Relaxed crystal structures

LiZnGa3As4 (P-43m), relaxed in r2SCAN+rVV10:
{"group": "P-43m", "cell": {"a": 5.711}, "sites": [["Zn", "1a", 0, 0, 0], ["Li", "1b", 0.5, 0.5, 0.5], ["Ga", "3c", 0, 0.5, 0.5], ["As", "4e", 0.2457, 0.2457, 0.2457]]}

Zn3Ga2Ge3As8 (P-4), relaxed in r2SCAN+rVV10:
{"group": "P-4", "cell": {"a": 5.648, "c": 11.195}, "sites": [["Ga", "1a", 0, 0, 0], ["Ga", "1c", 0.5, 0.5, 0], ["Ge", "1b", 0, 0, 0.5], ["Zn", "1d", 0.5, 0.5, 0.5], ["Zn", "2g", 0, 0.5, 0.2508], ["Ge", "2g", 0, 0.5, 0.7493], ["As", "4h", 0.2522, 0.2515, 0.1261], ["As", "4h", 0.2519, 0.7488, 0.3756]]}

ZnGaGeAs3 (C2221), relaxed in r2SCAN+rVV10:
{"group": "C222_1", "cell": {"a": 16.801, "b": 5.657, "c": 5.638}, "sites": [["Ga", "4a", 0.7524, 0, 0], ["Ge", "4a", 0.0821, 0, 0], ["Zn", "4a", 0.4156, 0, 0], ["As", "4b", 0, 0.7458, 0.25], ["As", "8c", 0.1661, 0.2522, 0.2446]]}

LiZnGaAs2 (P-4m2), relaxed in r2SCAN:
{"group": "P-4m2", "cell": {"a": 4.102, "c": 5.783}, "sites": [["Zn", "1a", 0, 0, 0], ["Li", "1d", 0, 0, 0.5], ["Ga", "1c", 0.5, 0.5, 0.5], ["As", "2g", 0, 0.5, 0.2429]]}

Ga3SbAs2 (Imm2), relaxed in r2SCAN+rVV10:
{"group": "Imm2", "cell": {"a": 4.102, "b": 12.302, "c": 5.795}, "sites": [["Sb", "2a", 0, 0, 0], ["As", "4d", 0, 0.3316, 0.0012], ["Ga", "2b", 0, 0.5, 0.7748], ["Ga", "4d", 0, 0.1753, 0.7394]]}

Ga5SbAs4 (I-4), relaxed in r2SCAN:
{"group": "I-4", "cell": {"a": 9.104, "c": 5.761}, "sites": [["Sb", "2a", 0, 0, 0], ["As", "8g", 0.4002, 0.1963, 0.0008], ["Ga", "2c", 0, 0.5, 0.25], ["Ga", "8g", 0.2086, 0.1049, 0.2658]]}

InGa14Sb3As12 (I-4), relaxed in r2SCAN+rVV10:
{"group": "I-4", "cell": {"a": 9.114, "c": 17.303}, "sites": [["Sb", "2a", 0, 0, 0], ["Sb", "4e", 0, 0, 0.3337], ["In", "2d", 0, 0.5, 0.75], ["Ga", "4f", 0, 0.5, 0.0833], ["As", "8g", 0.4025, 0.1953, 0.0014], ["As", "8g", 0.3951, 0.208, 0.3378], ["As", "8g", 0.3973, 0.1942, 0.6671], ["Ga", "8g", 0.2067, 0.1068, 0.0878], ["Ga", "8g", 0.2062, 0.1077, 0.423], ["Ga", "8g", 0.2089, 0.0997, 0.7555]]}
